Relaxed structures: P63cm YInO3(10-10) on F-43m ZnTe(100)

1 cell of YInO3(10-10) on 4 of ZnTe(100), with [1-210] along [001]; the film is strained by −0.8% and −3.0% in the plane and +2.1% along its normal. The learned potential PET-MAD placed the film on the substrate, for up to three pairs of terminations. DFT then relaxed up to 6 Å on each side of the interface, with the rest of the substrate held and the rest of the film rigid, and the same atoms of each slab alone.

The interface (24 In, 72 O, 24 Te, 24 Y and 24 Zn atoms), relaxed in r2SCAN+rVV10:
168
Lattice="4.303 4.303 0 -8.606 8.606 0 0 0 51.84" pbc="T T F"
Zn -0.003 0.005 6.647
Zn -4.306 4.308 6.647
Te 0.002 2.439 6.694
Te 0.004 6.177 6.691
Te -4.301 6.742 6.694
Te -4.299 10.48 6.691
Zn -2.15 2.154 8.286
Zn -6.453 6.457 8.286
Zn -2.148 6.455 8.284
Zn -6.451 10.758 8.284
Te -2.165 4.304 9.822
Te 2.165 4.303 9.821
Te -6.468 8.607 9.822
Te -2.138 8.606 9.821
Zn 0 0 11.346
Zn -4.303 4.303 11.346
Zn 0 4.303 11.346
Zn -4.303 8.606 11.346
Te 0 2.151 12.867
Te -4.303 6.455 12.867
Te 0 6.455 12.867
Te -4.303 10.758 12.867
Zn -2.151 2.151 14.389
Zn 2.151 2.151 14.389
Zn -6.455 6.455 14.389
Zn -2.152 6.455 14.389
Te -2.151 4.303 15.91
Te 2.151 4.303 15.91
Te -6.455 8.606 15.91
Te -2.151 8.606 15.91
Zn 0 0 17.431
Zn -4.303 4.303 17.431
Zn 0 4.303 17.431
Zn -4.303 8.606 17.431
Te 0.01 6.456 18.87
Te 0.034 2.132 18.982
Te -4.368 6.462 18.97
Te -4.32 10.756 18.967
Zn -2.133 6.449 20.337
Zn 2.103 6.37 20.416
Zn -2.232 10.647 20.532
Zn -6.406 10.618 20.57
Te -2.042 4.317 21.848
Te 2.186 4.28 21.925
Te -1.986 8.477 21.934
Te -6.484 8.57 22.297
Zn 0.029 3.367 23.327
Zn -4.122 7.69 23.287
In -2.861 4.439 24.532
O -4.142 6.205 24.606
In -5.668 10.245 24.626
O -1.393 2.831 24.657
O 1.287 2.947 24.813
O -3.985 8.992 24.807
O -0.279 7.691 24.897
O -4.575 11.98 24.905
Y 2.493 4.965 24.979
Y -1.799 9.317 24.969
O -1.946 4.902 26.463
O 0.903 5.239 26.461
O -6.364 6.546 26.49
O -6.096 9.338 26.546
Y -0.126 3.224 26.626
In -0.692 6.617 26.581
Y -4.375 7.587 26.621
In -7.799 8.097 26.584
O -2.191 8.07 26.844
O -0.615 1.039 26.858
O 1.496 3.174 28.287
O -4.32 5.95 28.278
In -2.842 4.53 28.391
O 0.245 7.096 28.429
In -5.7 10.276 28.41
O -3.962 11.484 28.438
Y 2.047 5.386 28.488
Y -2.235 9.695 28.491
O -1.288 3.163 28.613
O -4.307 8.727 28.611
Y 0.233 2.915 30.289
O 0.698 5.111 30.29
O 3.464 5.125 30.29
O -2.416 5.475 30.291
In -0.672 6.678 30.291
O -6.258 6.76 30.291
Y -4.071 7.216 30.29
In -7.846 8.111 30.289
O -1.992 8.272 30.292
O -6.647 9.85 30.289
O -1.271 3.147 31.981
O -4.293 8.732 31.98
In -2.824 4.533 32.142
Y 2.055 5.392 32.139
O 0.248 7.13 32.141
Y -2.238 9.708 32.14
In -5.694 10.27 32.135
O -3.982 11.506 32.141
O 1.505 3.167 32.304
O -4.335 5.935 32.308
O -0.647 1.016 33.824
O -2.184 8.086 33.823
Y -0.097 3.24 33.988
O -1.903 4.978 33.989
In -0.673 6.685 33.988
Y -4.39 7.556 33.988
In -7.845 8.119 33.99
O -6.133 9.354 33.984
O 0.881 5.299 34.147
O -6.444 6.58 34.148
O -1.453 2.959 35.838
O 1.312 2.974 35.837
In -2.823 4.527 35.839
Y 2.384 5.067 35.837
O -4.143 6.12 35.84
O -0.265 7.626 35.839
O -4.107 8.912 35.839
Y -1.92 9.367 35.838
In -5.694 10.263 35.837
O -4.495 12.002 35.836
O 0.88 5.298 37.529
O -6.444 6.58 37.528
Y -0.097 3.24 37.686
O -1.903 4.978 37.689
In -0.673 6.684 37.69
Y -4.389 7.556 37.688
In -7.845 8.118 37.683
O -6.134 9.355 37.689
O -0.647 1.015 37.851
O -2.184 8.087 37.856
O 1.505 3.168 39.371
O -4.336 5.934 39.37
In -2.824 4.534 39.535
Y 2.054 5.392 39.536
O 0.249 7.13 39.536
Y -2.238 9.708 39.536
In -5.694 10.27 39.537
O -3.981 11.505 39.532
O -1.271 3.147 39.694
O -4.293 8.731 39.696
Y 0.24 2.916 41.35
Y -4.068 7.214 41.349
O -0.831 0.836 41.374
O 0.705 5.107 41.391
O -2.444 5.465 41.413
O -6.26 6.749 41.391
In -0.689 6.667 41.373
In -7.824 8.138 41.369
O -1.99 8.282 41.377
O -6.62 9.892 41.416
O -1.293 3.13 43.013
O -4.283 8.745 43.014
O 0.209 7.124 43.213
O -3.976 11.547 43.212
In -2.891 4.522 43.284
Y 2.045 5.395 43.268
Y -2.245 9.71 43.269
In -5.677 10.342 43.286
O 1.464 3.215 43.401
O -4.368 5.99 43.401
O -0.497 1.109 44.926
Y -0.184 3.312 44.878
Y -4.466 7.636 44.88
O -2.261 7.952 44.926
In -0.837 6.542 45.002
In -7.693 8.291 44.999
O -1.968 4.763 45.126
O -5.912 9.421 45.128
O 0.768 5.311 45.203
O -6.465 6.682 45.204

The strained slab of P63cm YInO3(10-10) alone (24 In, 72 O and 24 Y atoms), relaxed in r2SCAN+rVV10:
120
Lattice="4.303 4.303 0 -8.606 8.606 0 0 0 33.6" pbc="T T F"
O -1.558 2.864 6.545
O -4.031 8.997 6.545
O -0.431 7.519 6.576
O -4.383 12.172 6.576
In -2.947 4.317 6.699
In -5.484 10.385 6.699
O 1.481 2.97 6.751
Y 2.491 5.01 6.828
O -4.137 5.958 6.751
Y -1.874 9.252 6.829
O 0.917 5.253 8.318
O -6.42 6.522 8.32
Y -0.074 3.217 8.413
In -0.702 6.604 8.418
Y -4.383 7.513 8.415
In -7.772 8.139 8.419
O -1.871 4.871 8.469
O -6.038 9.31 8.469
O -0.624 1.032 8.672
O -2.198 8.065 8.673
O 1.514 3.155 10.146
O -4.32 5.926 10.145
In -2.83 4.495 10.314
Y 2.056 5.372 10.345
O 0.229 7.082 10.277
Y -2.233 9.687 10.348
In -5.664 10.266 10.315
O -3.946 11.508 10.277
O -1.267 3.113 10.484
O -4.278 8.708 10.484
Y 0.24 2.902 12.156
O 0.706 5.098 12.158
O 3.471 5.112 12.157
O -2.409 5.462 12.159
O -6.25 6.747 12.159
In -0.664 6.665 12.159
Y -4.064 7.203 12.158
In -7.838 8.098 12.156
O -1.984 8.259 12.16
O -6.639 9.837 12.156
O -1.264 3.134 13.849
O -4.285 8.719 13.848
In -2.817 4.52 14.01
Y 2.062 5.379 14.006
O 0.256 7.117 14.009
Y -2.23 9.695 14.008
In -5.686 10.257 14.003
O -3.975 11.493 14.009
O 1.512 3.154 14.171
O -4.328 5.922 14.176
O -0.639 1.003 15.691
O -2.177 8.073 15.69
Y -0.09 3.227 15.856
O -1.895 4.965 15.856
In -0.665 6.672 15.855
Y -4.382 7.543 15.856
In -7.838 8.106 15.857
O -6.125 9.341 15.852
O 0.888 5.286 16.014
O -6.437 6.567 16.016
O -1.446 2.946 17.706
O 1.32 2.961 17.705
In -2.816 4.514 17.706
Y 2.392 5.054 17.704
O -4.136 6.107 17.707
O -0.257 7.613 17.706
O -4.099 8.899 17.706
Y -1.913 9.354 17.706
In -5.687 10.25 17.704
O -4.488 11.989 17.704
O 0.888 5.285 19.396
O -6.437 6.567 19.396
Y -0.089 3.227 19.554
O -1.895 4.965 19.557
In -0.665 6.671 19.558
Y -4.382 7.543 19.556
In -7.838 8.105 19.55
O -6.126 9.342 19.556
O -0.639 1.002 19.719
O -2.176 8.074 19.724
O 1.512 3.155 21.239
O -4.329 5.921 21.238
In -2.817 4.521 21.403
Y 2.062 5.379 21.404
O 0.256 7.117 21.404
Y -2.231 9.695 21.404
In -5.686 10.257 21.405
O -3.974 11.492 21.4
O -1.263 3.134 21.562
O -4.285 8.718 21.564
O -0.824 0.823 23.242
Y 0.248 2.903 23.217
In -0.682 6.654 23.24
Y -4.061 7.201 23.217
In -7.816 8.125 23.237
O -1.983 8.269 23.244
O 0.712 5.094 23.258
O -2.437 5.452 23.28
O -6.252 6.736 23.259
O -6.613 9.879 23.284
O -1.286 3.117 24.881
O -4.276 8.732 24.881
Y 2.053 5.382 25.136
O 0.216 7.111 25.081
Y -2.237 9.697 25.137
O -3.968 11.534 25.079
In -2.883 4.51 25.152
In -5.669 10.329 25.153
O 1.471 3.202 25.269
O -4.361 5.977 25.269
Y -0.177 3.299 26.746
Y -4.459 7.623 26.747
O -0.49 1.096 26.793
O -2.253 7.939 26.794
In -0.83 6.529 26.869
In -7.686 8.278 26.867
O -1.961 4.75 26.993
O -5.905 9.408 26.996
O 0.776 5.298 27.07
O -6.458 6.67 27.072

The interface (24 In, 72 O, 24 Te, 24 Y and 24 Zn atoms), relaxed in r2SCAN+rVV10:
168
Lattice="4.303 4.303 0 -8.606 8.606 0 0 0 51.84" pbc="T T F"
Zn -0.003 0.005 6.674
Te 0.002 2.439 6.722
Zn -4.306 4.308 6.674
Te 0.004 6.177 6.718
Te -4.301 6.742 6.722
Te -4.299 10.48 6.718
Zn -2.15 2.154 8.313
Zn -6.453 6.457 8.313
Zn -2.148 6.455 8.311
Zn -6.451 10.758 8.311
Te -2.165 4.304 9.848
Te 2.165 4.303 9.848
Te -6.468 8.607 9.848
Te -2.138 8.606 9.848
Zn 0 0 11.373
Zn -4.303 4.303 11.373
Zn 0 4.303 11.373
Zn -4.303 8.606 11.373
Te 0 2.151 12.895
Te -4.303 6.455 12.895
Te 0 6.455 12.895
Te -4.303 10.758 12.895
Zn -2.151 2.151 14.416
Zn 2.151 2.151 14.416
Zn -6.455 6.455 14.416
Zn -2.152 6.455 14.416
Te -2.151 4.303 15.937
Te 2.151 4.303 15.937
Te -6.455 8.606 15.937
Te -2.151 8.606 15.937
Zn 0 0 17.459
Zn -4.303 4.303 17.459
Zn 0 4.303 17.459
Zn -4.303 8.606 17.459
Te 0.019 2.146 18.897
Te -4.311 6.461 19
Te -0.047 6.458 18.985
Te -4.21 10.761 19.013
Zn -2.106 2.24 20.387
Zn 2.165 2.172 20.37
Zn -2.21 6.537 20.576
Zn -6.366 6.632 20.623
Te 2.03 4.321 21.847
Te -2.275 4.265 21.941
Te -6.566 8.819 22.072
Te -2.067 8.6 22.255
Zn -0.07 5.135 23.322
Zn -4.339 9.658 23.288
In 2.968 4.215 24.502
O -4.182 11.261 24.455
In -2.902 7.008 24.62
O -1.504 5.456 24.706
O -0.332 1.694 24.787
O 1.207 5.549 24.789
O -4.643 5.889 24.807
Y -1.999 3.225 24.942
Y -6.289 7.455 24.915
O -4.319 8.559 24.944
O 2.495 3.246 26.435
In 0.73 2.032 26.516
O -1.953 7.432 26.543
In -0.732 9.157 26.538
O -3.424 3.508 26.606
Y -0.235 5.782 26.626
O -6.604 8.968 26.554
Y -4.544 10.07 26.6
O -0.657 3.614 26.669
O -2.381 10.499 26.658
O 1.308 5.547 28.272
O -4.322 8.563 28.271
O -0.192 1.552 28.393
In 2.846 4.156 28.367
O -4.609 5.771 28.407
In -2.909 7.025 28.395
Y -2.019 3.3 28.471
Y -6.368 7.587 28.459
O -1.494 5.522 28.607
O -4.284 11.34 28.595
O 0.654 7.651 30.098
O -6.416 9.189 30.099
In 0.686 1.99 30.265
O 1.921 3.703 30.26
Y 0.124 5.446 30.264
O -2.454 7.933 30.264
In -0.747 9.163 30.263
Y -4.192 9.739 30.264
O -0.853 3.392 30.423
O -2.134 10.716 30.422
O 0.266 1.038 32.111
Y -2.368 3.613 32.113
In 2.83 4.141 32.112
O -4.109 5.268 32.114
O -1.312 5.693 32.115
O 1.479 5.729 32.114
In -2.906 7.013 32.114
Y -6.669 7.917 32.112
O -4.473 8.383 32.113
O -4.459 11.148 32.113
O -0.852 3.392 33.803
O -2.134 10.716 33.804
In 0.686 1.99 33.958
O 1.922 3.702 33.964
Y 0.124 5.447 33.963
O -2.454 7.933 33.964
In -0.748 9.163 33.965
Y -4.192 9.739 33.961
O 0.654 7.652 34.131
O -6.417 9.189 34.127
O -1.498 5.5 35.645
O -4.264 11.341 35.646
O -0.23 1.552 35.807
Y -2.027 3.295 35.811
In 2.838 4.142 35.813
O -4.606 5.782 35.812
In -2.899 7.011 35.811
Y -6.343 7.587 35.811
O 1.299 5.543 35.971
O -4.285 8.565 35.969
In 0.679 1.99 37.659
O 2.418 3.189 37.659
O -3.464 3.541 37.663
O -0.672 3.578 37.662
Y -0.217 5.764 37.661
O -1.958 7.42 37.662
O -6.61 8.996 37.66
In -0.754 9.164 37.662
Y -4.517 10.069 37.659
O -2.321 10.534 37.661
O 1.3 5.543 39.351
O -4.285 8.565 39.352
O -0.229 1.55 39.512
Y -2.028 3.295 39.511
In 2.838 4.142 39.506
O -4.606 5.781 39.512
In -2.9 7.011 39.513
Y -6.343 7.588 39.509
O -1.497 5.501 39.679
O -4.266 11.341 39.674
O 0.67 7.66 41.178
O -6.412 9.185 41.179
Y 0.123 5.455 41.317
Y -4.204 9.735 41.319
In 0.705 2.003 41.35
O 1.954 3.712 41.383
O -2.462 7.899 41.385
In -0.754 9.149 41.35
O -0.849 3.399 41.521
O -2.149 10.705 41.52
O 1.486 5.768 43.132
O -4.517 8.371 43.133
O 0.309 1.048 43.195
O -4.101 5.242 43.195
O -1.277 5.677 43.226
Y -6.678 7.903 43.249
O -4.427 11.133 43.225
Y -2.348 3.625 43.251
In 2.878 4.176 43.251
In -2.927 6.976 43.255
O -0.786 3.402 44.915
Y 0.229 5.437 44.858
Y -4.186 9.628 44.858
O -2.152 10.64 44.91
In 0.832 2.18 44.963
In -0.93 9.023 44.963
O 1.97 3.946 45.106
O -2.695 7.885 45.109
O 0.466 7.593 45.177
O -6.341 9.393 45.178

The strained slab of P63cm YInO3(10-10) alone (24 In, 72 O and 24 Y atoms), relaxed in r2SCAN+rVV10:
120
Lattice="4.303 4.303 0 -8.606 8.606 0 0 0 33.6" pbc="T T F"
O -1.679 5.436 6.524
O -4.178 11.543 6.522
O -0.188 1.788 6.586
O -4.832 5.748 6.586
In 2.985 4.327 6.718
In -3.069 6.878 6.719
Y -1.92 3.285 6.833
O 1.369 5.557 6.792
Y -6.33 7.481 6.831
O -4.299 8.494 6.791
In 0.735 2.028 8.432
Y -0.19 5.774 8.439
In -0.77 9.128 8.432
Y -4.516 10.054 8.437
O 2.472 3.202 8.488
O -3.421 3.527 8.469
O -1.945 7.392 8.49
O -6.572 8.982 8.468
O -0.659 3.617 8.562
O -2.359 10.523 8.56
O 1.307 5.553 10.171
O -4.295 8.558 10.171
O -0.192 1.565 10.3
In 2.864 4.157 10.333
O -4.61 5.75 10.3
In -2.9 6.999 10.336
Y -2.029 3.308 10.37
Y -6.352 7.59 10.367
O -1.476 5.509 10.514
O -4.251 11.339 10.513
O 0.66 7.653 12.011
O -6.41 9.191 12.012
In 0.693 1.992 12.178
O 1.928 3.705 12.173
Y 0.13 5.448 12.177
O -2.448 7.934 12.177
In -0.741 9.164 12.176
Y -4.186 9.74 12.177
O -0.846 3.393 12.336
O -2.127 10.718 12.335
O 0.272 1.039 14.024
Y -2.362 3.614 14.026
In 2.837 4.143 14.025
O -4.103 5.269 14.027
O -1.306 5.694 14.028
O 1.485 5.731 14.027
In -2.899 7.014 14.027
Y -6.663 7.918 14.025
O -4.467 8.384 14.027
O -4.453 11.149 14.026
O -0.846 3.393 15.716
O -2.128 10.718 15.717
In 0.692 1.992 15.871
O 1.929 3.703 15.877
Y 0.13 5.448 15.876
O -2.448 7.934 15.877
In -0.742 9.164 15.878
Y -4.186 9.741 15.874
O 0.66 7.654 16.044
O -6.411 9.19 16.04
O -1.492 5.501 17.559
O -4.258 11.342 17.559
O -0.224 1.553 17.72
Y -2.021 3.296 17.724
In 2.844 4.143 17.726
O -4.599 5.783 17.725
In -2.893 7.013 17.724
Y -6.337 7.588 17.724
O 1.305 5.545 17.884
O -4.279 8.566 17.883
In 0.685 1.991 19.573
O 2.424 3.19 19.572
O -3.457 3.543 19.576
O -0.666 3.579 19.575
Y -0.21 5.766 19.574
O -1.951 7.421 19.575
O -6.604 8.998 19.573
In -0.748 9.165 19.575
Y -4.511 10.07 19.573
O -2.315 10.535 19.574
O 1.306 5.544 21.264
O -4.279 8.566 21.265
O -0.223 1.552 21.425
Y -2.021 3.296 21.424
In 2.844 4.143 21.419
O -4.6 5.783 21.425
In -2.893 7.013 21.426
Y -6.337 7.589 21.422
O -1.491 5.502 21.592
O -4.259 11.342 21.587
O 0.676 7.662 23.091
O -6.405 9.187 23.092
Y 0.129 5.457 23.23
Y -4.197 9.737 23.232
In 0.711 2.004 23.263
O 1.961 3.713 23.296
O -2.456 7.9 23.299
In -0.748 9.151 23.263
O -0.843 3.4 23.434
O -2.143 10.707 23.433
O 1.492 5.769 25.045
O -4.511 8.372 25.046
O 0.316 1.049 25.108
O -4.095 5.244 25.108
O -1.271 5.678 25.139
O -4.421 11.134 25.138
Y -2.342 3.627 25.165
In 2.885 4.177 25.164
In -2.92 6.978 25.168
Y -6.672 7.904 25.162
O -0.78 3.404 26.828
Y 0.235 5.438 26.771
Y -4.18 9.629 26.771
O -2.145 10.641 26.823
In 0.838 2.182 26.876
In -0.924 9.024 26.876
O 1.977 3.947 27.019
O -2.688 7.886 27.022
O 0.472 7.594 27.09
O -6.335 9.394 27.091

The interface (24 In, 72 O, 24 Te, 24 Y and 24 Zn atoms), relaxed in r2SCAN+rVV10:
168
Lattice="4.303 4.303 0 -8.606 8.606 0 0 0 51.84" pbc="T T F"
Zn -0.003 0.005 6.665
Te 0.002 2.439 6.712
Zn -4.306 4.308 6.665
Te 0.004 6.177 6.709
Te -4.301 6.742 6.712
Te -4.299 10.48 6.709
Zn -2.15 2.154 8.303
Zn -6.453 6.457 8.303
Zn -2.148 6.455 8.302
Zn -6.451 10.758 8.302
Te -2.165 4.304 9.839
Te 2.165 4.303 9.839
Te -6.468 8.607 9.839
Te -2.138 8.606 9.839
Zn 0 0 11.364
Zn -4.303 4.303 11.364
Zn 0 4.303 11.364
Zn -4.303 8.606 11.364
Te 0 2.151 12.885
Te -4.303 6.455 12.885
Te 0 6.455 12.885
Te -4.303 10.758 12.885
Zn -2.151 2.151 14.407
Zn 2.151 2.151 14.407
Zn -6.455 6.455 14.407
Zn -2.152 6.455 14.407
Te -2.151 4.303 15.928
Te 2.151 4.303 15.928
Te -6.455 8.606 15.928
Te -2.151 8.606 15.928
Zn 0 0 17.449
Zn -4.303 4.303 17.449
Zn 0 4.303 17.449
Zn -4.303 8.606 17.449
Te 0.01 2.147 18.89
Te -4.28 6.453 18.985
Te -0.059 6.464 18.981
Te -4.249 10.76 19.002
Zn -2.126 2.249 20.366
Zn 2.127 2.172 20.4
Zn -6.374 6.56 20.541
Zn -2.205 6.547 20.617
Te -2.166 4.27 21.919
Te 2.091 4.342 21.888
Te -6.521 8.728 21.972
Te -2.064 8.635 22.297
Zn 0.09 5.239 23.344
Zn -4.383 9.545 23.324
O -4.358 11.109 24.496
In 2.928 4.244 24.575
O -1.252 5.695 24.648
In -2.891 7.061 24.649
O 0.354 1.002 24.887
O -3.973 5.317 24.907
O 1.446 5.778 24.854
Y -2.401 3.697 24.978
Y -6.729 7.942 24.986
O -4.514 8.361 24.992
O 2.441 3.321 26.493
O -0.751 3.583 26.46
O -2.313 10.638 26.493
In 0.707 2.092 26.581
O -2 7.513 26.567
In -0.772 9.23 26.585
Y -4.486 10.047 26.645
Y -0.163 5.775 26.664
O 0.781 7.783 26.878
O -6.502 9.116 26.88
O -0.256 1.65 28.44
In 2.854 4.188 28.417
In -2.897 7.058 28.434
Y -1.984 3.286 28.51
O -1.527 5.483 28.467
O 1.25 5.488 28.482
O -4.654 5.861 28.457
Y -6.298 7.584 28.515
O -4.209 8.659 28.481
O -4.198 11.423 28.461
O -3.499 3.519 30.153
O -6.521 9.104 30.152
In 0.684 2.036 30.307
O 2.395 3.272 30.313
Y -0.173 5.764 30.31
O -1.98 7.501 30.313
In -0.75 9.208 30.314
Y -4.466 10.08 30.312
O -0.724 3.539 30.476
O -2.26 10.61 30.48
O 1.428 5.691 31.995
O -4.413 8.458 31.995
O 0.245 1.12 32.156
Y -2.326 3.612 32.16
In 2.835 4.188 32.162
O -4.131 5.35 32.161
In -2.901 7.057 32.16
Y -6.618 7.928 32.16
O -1.348 5.671 32.319
O -4.369 11.255 32.32
In 0.683 2.029 34.008
O -0.916 3.345 34.009
O 1.882 3.768 34.008
Y 0.156 5.439 34.008
O -6.371 6.492 34.011
O 0.621 7.634 34.01
O -2.493 7.998 34.011
In -0.749 9.202 34.011
O -6.335 9.283 34.011
Y -4.148 9.739 34.01
O -1.348 5.67 35.701
O -4.37 11.255 35.7
O 0.244 1.121 35.861
Y -2.325 3.612 35.858
In 2.835 4.188 35.855
O -4.131 5.35 35.861
In -2.901 7.056 35.862
Y -6.618 7.928 35.86
O 1.428 5.69 36.023
O -4.412 8.459 36.028
O -0.723 3.54 37.543
O -2.261 10.609 37.542
In 0.684 2.036 37.709
O 2.397 3.271 37.704
Y -0.174 5.764 37.708
O -1.98 7.502 37.708
In -0.75 9.209 37.707
Y -4.466 10.08 37.708
O -3.499 3.519 37.866
O -6.521 9.103 37.868
O -0.269 1.616 39.556
Y -1.995 3.287 39.556
In 2.835 4.18 39.556
O -1.53 5.483 39.558
O 1.235 5.497 39.557
O -4.644 5.847 39.559
In -2.9 7.05 39.558
Y -6.3 7.588 39.558
O -4.22 8.644 39.559
O -4.183 11.435 39.558
O 0.799 7.803 41.233
O -6.517 9.092 41.236
In 0.704 2.044 41.395
O 2.42 3.29 41.436
Y -0.184 5.762 41.37
O -2.009 7.47 41.44
In -0.763 9.183 41.4
Y -4.474 10.076 41.369
O -0.722 3.538 41.572
O -2.253 10.614 41.575
O 1.441 5.722 43.05
O -4.437 8.452 43.052
O 0.326 1.09 43.241
O -4.108 5.26 43.243
Y -2.311 3.607 43.304
In 2.898 4.221 43.295
In -2.939 6.991 43.3
Y -6.625 7.9 43.303
O -1.322 5.642 43.402
O -4.357 11.212 43.4
Y 0.257 5.398 44.89
Y -4.113 9.634 44.89
In 0.891 2.174 45.012
O -0.751 3.356 44.977
In -0.889 8.999 45.015
O -2.072 10.641 44.977
O 1.998 3.965 45.147
O 0.508 7.561 45.187
O -2.679 7.894 45.151
O -6.276 9.384 45.187

The strained slab of P63cm YInO3(10-10) alone (24 In, 72 O and 24 Y atoms), relaxed in r2SCAN+rVV10:
120
Lattice="4.303 4.303 0 -8.606 8.606 0 0 0 33.6" pbc="T T F"
O 0.5 1.153 6.595
O -4.154 5.107 6.598
O 1.625 5.804 6.569
O -4.501 8.285 6.569
In 3.017 4.353 6.711
In -3.051 6.893 6.711
Y -2.422 3.661 6.845
O -1.412 5.699 6.763
Y -6.66 8.026 6.846
O -4.396 11.32 6.765
O -0.845 3.424 8.328
O -6.423 6.451 8.332
In 0.77 2.066 8.438
Y 0.144 5.45 8.429
In -0.764 9.139 8.442
Y -4.148 9.765 8.431
O 1.955 3.787 8.481
O -2.485 7.953 8.482
O 0.697 7.642 8.691
O -6.339 9.211 8.692
O -1.454 5.497 10.2
O -4.194 11.364 10.202
O -0.198 1.625 10.294
In 2.901 4.174 10.329
O -4.63 5.801 10.302
In -2.874 7.005 10.33
Y -1.996 3.275 10.368
Y -6.274 7.602 10.371
O 1.315 5.528 10.477
O -4.225 8.593 10.478
O -3.495 3.523 12.017
O -6.516 9.108 12.016
In 0.688 2.04 12.171
O 2.4 3.276 12.177
Y -0.169 5.768 12.174
O -1.975 7.506 12.177
In -0.745 9.212 12.178
Y -4.462 10.084 12.176
O -0.719 3.543 12.339
O -2.256 10.614 12.344
O 1.433 5.696 13.859
O -4.408 8.462 13.858
O 0.25 1.124 14.02
Y -2.321 3.617 14.024
In 2.84 4.192 14.025
O -4.126 5.354 14.024
In -2.897 7.061 14.024
Y -6.613 7.933 14.024
O -1.343 5.675 14.182
O -4.365 11.259 14.184
In 0.688 2.033 15.872
O -0.912 3.35 15.873
O 1.887 3.772 15.872
Y 0.161 5.443 15.872
O -6.367 6.497 15.875
O 0.626 7.639 15.874
O -2.488 8.003 15.875
In -0.744 9.206 15.875
O -6.33 9.288 15.875
Y -4.144 9.743 15.874
O -1.343 5.675 17.564
O -4.365 11.26 17.564
O 0.248 1.125 17.725
Y -2.32 3.617 17.722
In 2.84 4.192 17.719
O -4.127 5.354 17.725
In -2.897 7.061 17.726
Y -6.613 7.932 17.724
O 1.432 5.694 17.887
O -4.407 8.463 17.892
O -0.719 3.544 19.407
O -2.257 10.614 19.406
In 0.689 2.041 19.573
O 2.401 3.276 19.568
Y -0.169 5.768 19.572
O -1.975 7.506 19.572
In -0.745 9.213 19.571
Y -4.462 10.084 19.572
O -3.495 3.524 19.73
O -6.516 9.107 19.732
O -0.265 1.62 21.42
Y -1.991 3.291 21.42
In 2.84 4.185 21.42
O -1.526 5.487 21.422
O 1.24 5.501 21.421
O -4.64 5.851 21.422
In -2.896 7.054 21.422
Y -6.295 7.592 21.422
O -4.215 8.648 21.423
O -4.179 11.439 21.422
O -3.499 3.504 23.097
O -6.512 9.096 23.1
Y -0.18 5.766 23.234
Y -4.469 10.081 23.233
In 0.708 2.048 23.259
O 2.425 3.294 23.3
O -2.005 7.475 23.304
In -0.758 9.188 23.264
O -0.717 3.543 23.436
O -2.248 10.618 23.439
O 1.445 5.726 24.914
O -4.432 8.456 24.916
O 0.331 1.094 25.105
O -4.104 5.264 25.107
Y -2.307 3.612 25.168
In 2.903 4.225 25.159
In -2.934 6.996 25.164
Y -6.621 7.905 25.167
O -1.317 5.646 25.266
O -4.352 11.216 25.264
O -0.747 3.36 26.841
Y 0.262 5.402 26.754
Y -4.109 9.639 26.754
O -2.068 10.646 26.841
In 0.896 2.178 26.876
In -0.884 9.004 26.879
O 2.002 3.969 27.011
O -2.675 7.898 27.015
O 0.512 7.565 27.05
O -6.271 9.389 27.051
